Relaxed structures from a DFT study of In on Ge's site in Ge (Fd-3m); at the measured lattice

They can include metastable forms, forms that only their symmetry keeps from distorting, and reference structures, such as a clean host or a free molecule. Many lattices were held, and may come from another functional. Learned potentials proposed many of the starting structures, and made any amorphous part.

A supercell with the defect (215 Ge and 1 In atoms, charge -1), relaxed in r2SCAN:
216
Lattice="-16.9712 0.0001 0 -0.0001 16.9732 0 0 0 -16.9735" pbc="T T T"
Ge -16.265 0.705 -16.265
Ge -10.6 0.714 -16.264
Ge -4.951 0.707 -16.265
Ge -13.436 3.536 -16.265
Ge -7.786 3.529 -16.265
Ge -2.121 3.538 -16.266
Ge -4.971 6.344 -16.271
Ge -16.266 6.376 -16.269
Ge -10.607 6.365 -16.265
Ge -13.448 9.196 -16.268
Ge -7.777 9.194 -16.266
Ge -10.61 12.022 -16.265
Ge -4.939 12.021 -16.269
Ge -2.119 14.84 -16.268
Ge -13.415 14.872 -16.27
Ge -7.779 14.851 -16.265
Ge -2.181 9.134 -16.207
Ge -16.207 12.08 -16.203
Ge -12.02 2.123 -14.851
Ge -6.363 2.122 -14.852
Ge -0.706 2.123 -14.853
Ge -14.853 4.956 -14.857
Ge -9.192 4.952 -14.852
Ge -3.536 4.952 -14.851
Ge -12.025 7.785 -14.857
Ge -6.363 7.779 -14.851
Ge -9.192 10.609 -14.853
Ge -6.359 13.433 -14.857
Ge -9.191 16.267 -14.851
Ge -3.53 16.262 -14.857
Ge -0.728 7.76 -14.832
Ge -14.825 10.633 -14.829
Ge -3.555 10.588 -14.832
Ge -12.02 13.44 -14.85
Ge -0.683 13.462 -14.829
Ge -14.847 16.267 -14.85
Ge -13.436 0.708 -13.436
Ge -7.778 0.706 -13.436
Ge -2.123 0.707 -13.437
Ge -16.264 3.536 -13.436
Ge -10.608 3.537 -13.436
Ge -4.95 3.536 -13.437
Ge -2.117 6.343 -13.416
Ge -13.438 6.367 -13.439
Ge -7.779 6.365 -13.437
Ge -16.266 9.197 -13.448
Ge -10.607 9.193 -13.437
Ge -4.971 9.198 -13.416
Ge -13.413 12.019 -13.413
Ge -7.778 12.023 -13.436
Ge -2.119 12.021 -13.448
Ge -4.949 14.849 -13.439
Ge -16.268 14.874 -13.413
Ge -10.607 14.852 -13.436
Ge -14.848 2.123 -12.023
Ge -9.192 2.123 -12.024
Ge -3.536 2.122 -12.024
Ge -0.707 4.937 -12.009
Ge -12.022 4.953 -12.025
Ge -6.363 4.952 -12.024
Ge -14.853 7.785 -12.028
Ge -9.192 7.779 -12.024
Ge -3.536 7.779 -12.024
Ge -12.004 10.61 -12.008
Ge -6.378 10.608 -12.009
Ge -0.706 10.61 -12.028
Ge -14.847 13.44 -12.022
Ge -9.191 13.439 -12.023
Ge -3.53 13.433 -12.028
Ge -12.021 16.267 -12.023
Ge -6.362 16.265 -12.025
Ge -0.706 16.283 -12.008
Ge -16.263 0.714 -10.599
Ge -10.608 0.707 -10.608
Ge -4.951 0.706 -10.609
Ge -13.435 3.536 -10.609
Ge -7.778 3.536 -10.608
Ge -2.123 3.529 -10.601
Ge -16.264 6.364 -10.608
Ge -10.608 6.364 -10.609
Ge -4.95 6.365 -10.608
Ge -13.436 9.192 -10.608
Ge -7.786 9.192 -10.601
Ge -2.121 9.194 -10.61
Ge -16.265 12.022 -10.609
Ge -10.6 12.024 -10.599
Ge -4.951 12.023 -10.608
Ge -13.436 14.851 -10.606
Ge -7.778 14.852 -10.609
Ge -2.123 14.851 -10.608
Ge -12.021 2.122 -9.194
Ge -6.363 2.123 -9.195
Ge -0.707 2.122 -9.195
Ge -14.848 4.952 -9.195
Ge -9.192 4.952 -9.195
Ge -3.536 4.952 -9.195
Ge -12.02 7.779 -9.195
Ge -6.363 7.779 -9.195
Ge -0.706 7.781 -9.195
Ge -14.849 10.609 -9.194
Ge -9.192 10.608 -9.195
Ge -3.535 10.609 -9.195
Ge -12.021 13.438 -9.192
Ge -6.364 13.439 -9.195
Ge -0.707 13.438 -9.194
Ge -14.849 16.266 -9.192
Ge -9.193 16.266 -9.194
Ge -3.536 16.267 -9.195
Ge -13.436 0.705 -7.777
Ge -7.779 0.707 -7.779
Ge -2.123 0.714 -7.786
Ge -16.263 3.527 -7.786
Ge -10.608 3.536 -7.779
Ge -4.951 3.537 -7.778
Ge -13.436 6.364 -7.78
Ge -7.778 6.364 -7.778
Ge -2.123 6.364 -7.779
Ge -16.265 9.193 -7.777
Ge -10.6 9.192 -7.786
Ge -4.951 9.193 -7.779
Ge -13.437 12.022 -7.777
Ge -7.788 12.024 -7.786
Ge -2.123 12.022 -7.777
Ge -16.265 14.85 -7.777
Ge -10.609 14.851 -7.777
Ge -4.951 14.852 -7.78
Ge -14.848 2.12 -6.365
Ge -9.193 2.122 -6.365
Ge -3.536 2.123 -6.366
Ge -0.706 4.935 -6.382
Ge -12.021 4.951 -6.365
Ge -6.362 4.953 -6.364
Ge -14.847 7.778 -6.366
Ge -9.191 7.779 -6.366
Ge -3.53 7.785 -6.361
Ge -12.006 10.607 -6.38
Ge -6.38 10.61 -6.382
Ge -0.707 10.609 -6.362
Ge -14.856 13.432 -6.359
Ge -9.194 13.438 -6.365
Ge -3.538 13.44 -6.366
Ge -12.024 16.264 -6.363
Ge -6.364 16.266 -6.365
Ge -0.708 16.281 -6.38
Ge -10.609 0.705 -4.95
Ge -4.951 0.708 -4.951
Ge -13.436 3.534 -4.95
Ge -7.778 3.536 -4.951
Ge -2.123 3.536 -4.95
Ge -16.268 6.34 -4.973
Ge -10.607 6.364 -4.951
Ge -13.415 9.198 -4.971
Ge -7.779 9.192 -4.95
Ge -4.975 12.019 -4.973
Ge -7.781 14.851 -4.95
Ge -2.118 14.872 -4.971
Ge -16.265 0.705 -4.949
Ge -4.949 6.367 -4.948
Ge -2.12 9.196 -4.939
Ge -16.269 12.018 -4.937
Ge -10.609 12.022 -4.949
Ge -13.44 14.848 -4.947
Ge -0.683 7.757 -3.56
Ge -14.83 10.585 -3.556
Ge -3.558 10.633 -3.561
Ge -0.731 13.457 -3.556
Ge -12.021 2.12 -3.537
Ge -6.364 2.123 -3.538
Ge -0.707 2.122 -3.537
Ge -14.847 4.95 -3.539
Ge -9.191 4.951 -3.538
Ge -3.53 4.956 -3.532
Ge -12.02 7.778 -3.539
Ge -6.359 7.785 -3.532
Ge -9.193 10.609 -3.537
Ge -12.027 13.432 -3.53
Ge -6.365 13.44 -3.539
Ge -14.855 16.26 -3.53
Ge -9.194 16.266 -3.537
Ge -3.538 16.267 -3.539
Ge -16.207 9.131 -2.179
Ge -2.185 12.08 -2.179
Ge -13.437 0.705 -2.121
Ge -7.787 0.714 -2.123
Ge -2.123 0.705 -2.121
Ge -16.265 3.536 -2.121
Ge -10.6 3.527 -2.123
Ge -4.951 3.536 -2.122
Ge -13.413 6.34 -2.117
Ge -7.778 6.364 -2.122
Ge -2.119 6.376 -2.119
Ge -10.61 9.193 -2.121
Ge -4.939 9.197 -2.119
Ge -13.449 12.018 -2.117
Ge -7.778 12.022 -2.121
Ge -16.269 14.838 -2.117
Ge -10.609 14.85 -2.121
Ge -4.975 14.874 -2.117
Ge -14.849 2.122 -0.708
Ge -9.192 2.123 -0.707
Ge -3.535 2.123 -0.708
Ge -12.004 4.935 -0.708
Ge -6.378 4.937 -0.707
Ge -0.706 4.956 -0.709
Ge -14.825 7.757 -0.731
Ge -9.192 7.78 -0.708
Ge -3.556 7.76 -0.687
Ge -12.024 10.609 -0.708
Ge -6.359 10.61 -0.709
In -0.706 10.61 -0.708
Ge -9.193 13.438 -0.708
Ge -14.83 13.458 -0.684
Ge -3.558 13.462 -0.731
Ge -12.006 16.281 -0.706
Ge -6.38 16.283 -0.708
Ge -0.707 16.263 -0.708
